Relaxed point defects in HfTa2C2 (R-3m)

Each is one defect in a periodic cell, named by the atoms that it adds and removes. Nearby atoms may have rearranged, and its site needn't be the most stable one. Unless it was free, the lattice is the bulk crystal's, which may come from another functional.

Cu in place of one Hf atom (C24CuHf11Ta24), relaxed in PBEsol:
60
Lattice="4.7344 -8.2002 0 1.5781 6.3779 7.5568 -9.4688 -5.4668 0" pbc="T T T"
Cu -0.006 -0.004 0.379
C -4.731 -11.81 1.431
C -6.311 -9.11 1.389
C -3.15 -9.113 1.392
C 0.006 -9.11 1.392
C -7.859 -6.392 1.431
C -4.733 -6.372 1.392
C -1.572 -6.375 1.392
C 1.595 -6.38 1.39
C -6.322 -3.65 1.391
C -3.152 -3.64 1.392
C 0.006 -3.629 1.39
C -1.604 -0.926 1.434
Ta -3.147 -7.284 2.546
Ta -7.909 -4.566 2.543
Ta -4.73 -10.013 2.564
Ta -6.302 -7.29 2.564
Ta 0.011 -7.288 2.566
Ta -4.738 -4.555 2.562
Ta 1.587 -4.55 2.56
Ta -1.572 -4.547 2.565
Ta -6.314 -1.826 2.562
Ta -3.161 -1.825 2.574
Ta 0.003 -1.804 2.556
Ta -1.56 0.904 2.556
Ta -1.605 -8.178 5.007
Ta -3.15 -5.501 5.007
Ta 0.018 -5.457 4.969
Ta 3.168 -5.456 4.987
Ta -4.734 -2.733 4.986
Ta -1.577 -2.741 4.983
Ta 1.594 -2.728 4.987
Ta 4.779 -2.707 5.017
Ta -3.163 0.005 4.983
Ta -0.003 -0.002 4.996
Ta 3.152 0.009 4.98
Ta 1.584 2.725 4.98
C -1.542 -6.357 6.109
C 4.709 -0.891 6.111
C 1.583 4.523 6.111
C -3.155 -3.659 6.157
C 0.006 -3.644 6.155
C 3.179 -3.631 6.156
C -4.746 -0.903 6.157
C -1.577 -0.91 6.154
C 1.585 -0.912 6.155
C -3.153 1.827 6.155
C 0.003 1.828 6.155
C 3.162 1.826 6.158
Hf -4.713 -4.585 7.549
Hf -1.59 -4.587 7.543
Hf -6.327 -1.789 7.549
Hf -3.163 -1.826 7.546
Hf -4.767 0.916 7.543
Hf 1.584 -4.553 7.551
Hf 0.006 -1.823 7.551
Hf 3.197 -1.819 7.555
Hf -1.576 0.916 7.551
Hf 1.592 0.919 7.556
Hf 0.023 3.679 7.555

Cu in place of one Ta atom (C24CuHf12Ta23), relaxed in PBEsol:
60
Lattice="4.7344 -8.2002 0 1.5781 6.3779 7.5568 -9.4688 -5.4668 0" pbc="T T T"
Hf -3.157 -10.93 0.004
Hf -4.741 -8.204 0.023
Hf 1.587 -8.207 0.022
Hf -6.31 -5.469 0.004
Hf 3.15 -5.471 0.003
Hf -4.734 -2.733 0
Hf -1.579 -2.722 0.022
Hf 1.572 -2.737 0.003
C -4.734 -11.841 1.396
C -6.312 -9.111 1.39
C -3.154 -9.109 1.39
C -0.006 -9.11 1.397
C -7.887 -6.379 1.396
C -4.731 -6.377 1.39
C -1.573 -6.375 1.379
C 1.586 -6.38 1.411
C -6.323 -3.651 1.409
C -3.158 -3.65 1.397
C 0.002 -3.636 1.411
C -1.585 -0.915 1.389
Ta -4.736 -10.027 2.575
Ta -6.317 -7.288 2.575
Ta -3.155 -7.288 2.563
Ta -0.002 -7.288 2.567
Ta -7.903 -4.563 2.561
Ta -4.731 -4.558 2.568
Ta -1.579 -4.558 2.567
Ta 1.581 -4.554 2.574
Ta -6.313 -1.818 2.568
Ta -3.157 -1.823 2.588
Ta 0.003 -1.804 2.573
Ta -1.561 0.905 2.573
Ta -1.577 -8.208 4.981
Ta -3.162 -5.462 4.981
Ta 0 -5.467 4.997
Ta 3.186 -5.472 4.998
Ta -4.743 -2.738 4.985
Ta -1.583 -2.7 5.005
Ta 1.588 -2.705 4.998
Ta 4.74 -2.73 4.972
Ta -3.13 -0.021 5.005
Cu 0.006 0.003 4.989
Ta 3.126 -0.022 4.997
Ta 1.544 2.718 4.997
C -1.578 -6.378 6.155
C -3.154 -3.641 6.151
C 0.001 -3.634 6.153
C 3.15 -3.648 6.153
C -4.73 -0.911 6.151
C -1.597 -0.922 6.152
C 1.6 -0.924 6.158
C 4.731 -0.908 6.151
C -3.146 1.818 6.153
C 0 1.848 6.158
C 3.144 1.815 6.152
C 1.579 4.552 6.151
Hf -3.155 -7.288 7.548
Hf 0.003 -1.81 7.539
Hf -1.566 0.907 7.539
Hf 1.568 0.905 7.535

Cu in place of one C atom (C23CuHf12Ta24), relaxed in PBEsol:
60
Lattice="4.7344 -8.2002 0 1.5781 6.3779 7.5568 -9.4688 -5.4668 0" pbc="T T T"
Hf -4.738 -8.202 0.002
Hf -4.733 -2.733 -0.001
C -4.726 -11.848 1.381
C -6.326 -9.119 1.388
C -3.172 -9.129 1.404
C 0.006 -9.123 1.399
C -7.889 -6.369 1.381
C -4.757 -6.383 1.404
C 1.603 -6.381 1.397
C -6.31 -3.643 1.395
C -3.163 -3.633 1.399
C 0.01 -3.622 1.397
C -1.567 -0.905 1.386
Cu -1.582 -6.38 1.551
Ta 1.564 -4.564 2.547
Ta -4.767 -10.052 2.563
Ta -6.354 -7.302 2.563
Ta -7.882 -4.551 2.567
Ta -4.727 -4.562 2.551
Ta -6.314 -1.812 2.551
Ta -3.139 -1.812 2.568
Ta 0.014 -1.784 2.565
Ta -1.539 0.904 2.565
Ta -3.347 -7.399 2.676
Ta 0.188 -7.386 2.672
Ta -1.568 -4.345 2.672
Ta -1.574 -8.199 4.995
Ta -3.153 -5.464 4.995
Ta 0 -5.467 4.993
Ta 3.151 -5.466 4.967
Ta -4.723 -2.727 4.971
Ta -1.583 -2.716 4.989
Ta 1.576 -2.739 4.967
Ta 4.712 -2.746 5
Ta -3.144 -0.012 4.989
Ta 0.002 0.001 4.99
Ta 3.164 -0.009 4.962
Ta 1.574 2.744 4.962
C 3.161 1.825 6.143
C -1.582 -6.38 6.151
C -3.158 -3.644 6.158
C -0.002 -3.648 6.16
C 3.149 -3.649 6.16
C -4.735 -0.913 6.158
C -1.574 -0.909 6.179
C 1.585 -0.913 6.152
C 4.733 -0.912 6.154
C -3.16 1.822 6.16
C 0.002 1.829 6.152
C 1.577 4.555 6.154
Hf -3.154 -7.288 7.55
Hf -4.728 -4.557 7.545
Hf 0.005 -1.896 7.494
Hf -6.31 -1.816 7.545
Hf 1.643 0.948 7.483
Hf -1.639 0.952 7.494
Hf -1.586 -4.563 7.554
Hf 3.156 -1.82 7.554
Hf -4.745 0.908 7.554
Hf 0.002 3.643 7.554
